Relaxed structures: GaN/Al0.5625Ga0.4375N on GaN(0001)

Each layer is strained to the substrate's lattice, and an alloy is one quasirandom cell.

A superlattice of the two layers (Al15Ga33N48), relaxed in r2SCAN:
96
Lattice="6.364 0 0 -3.182 5.5114 0 0 0 30.6422" pbc="T T T"
N 3.179 1.837 0.619
N -1.591 4.592 0.608
N 1.591 4.589 0.614
N 0.002 1.837 0.675
Ga 1.598 0.912 1.276
Ga 4.766 0.912 1.271
Ga -0.001 3.683 1.274
Ga 3.183 3.675 1.265
N 1.594 0.915 3.235
N 4.77 0.916 3.232
N 0 3.677 3.233
N 3.183 3.674 3.228
Ga 0 1.836 3.861
Ga 3.183 1.837 3.867
Ga -1.592 4.591 3.87
Ga 1.592 4.592 3.868
N 0 1.837 5.824
N 3.183 1.837 5.828
N -1.591 4.592 5.83
N 1.592 4.592 5.828
Ga 1.591 0.919 6.461
Ga 4.774 0.918 6.461
Ga 0.001 3.673 6.461
Ga 3.182 3.674 6.464
N 1.591 0.919 8.421
N 4.774 0.918 8.421
N 0.001 3.673 8.422
N 3.182 3.674 8.424
Ga 0 1.837 9.056
Ga 3.183 1.836 9.056
Ga -1.59 4.593 9.054
Ga 1.591 4.593 9.056
N 0 1.837 11.018
N 3.183 1.836 11.017
N -1.59 4.593 11.013
N 1.591 4.594 11.017
Ga -0.001 3.675 11.65
Ga 3.183 3.675 11.648
Ga 1.591 0.917 11.65
Ga 4.774 0.919 11.655
N 1.591 0.916 13.61
N 4.774 0.918 13.619
N -0.002 3.676 13.61
N 3.184 3.676 13.606
Ga 0.003 1.839 14.249
Ga 3.179 1.841 14.245
Ga 1.592 4.588 14.246
Ga -1.592 4.592 14.252
N 0.035 1.858 16.212
N 3.146 1.861 16.203
N 1.593 4.55 16.208
N -1.593 4.591 16.224
Al 1.594 0.916 16.783
Ga 4.77 0.918 16.79
Al -0.002 3.678 16.789
Al 3.184 3.675 16.797
N 1.628 0.899 18.672
N 4.738 0.901 18.738
N -0.002 3.715 18.685
N 3.184 3.674 18.702
Ga 0.009 1.837 19.292
Al 3.173 1.838 19.286
Al -1.591 4.599 19.278
Al 1.591 4.588 19.281
N 0.036 1.817 21.24
N 3.142 1.816 21.181
N -1.592 4.639 21.179
N 1.59 4.594 21.171
Al 1.596 0.918 21.821
Ga 4.764 0.921 21.823
Ga -0.005 3.681 21.815
Ga 3.184 3.673 21.805
N 1.594 0.957 23.729
N 4.771 0.959 23.792
N -0.003 3.638 23.766
N 3.185 3.635 23.756
Al 0.009 1.834 24.354
Al 3.174 1.836 24.355
Ga -1.593 4.6 24.366
Ga 1.593 4.59 24.365
N 0.039 1.856 26.257
N 3.142 1.86 26.252
N -1.594 4.594 26.328
N 1.594 4.55 26.314
Al 1.594 0.923 26.868
Ga 4.77 0.925 26.865
Al -0.001 3.671 26.872
Al 3.183 3.667 26.88
N 1.628 0.901 28.761
N 4.737 0.901 28.814
N 0 3.711 28.763
N 3.183 3.669 28.782
Ga 0.006 1.839 29.374
Al 3.177 1.84 29.369
Al -1.591 4.592 29.352
Al 1.592 4.585 29.361
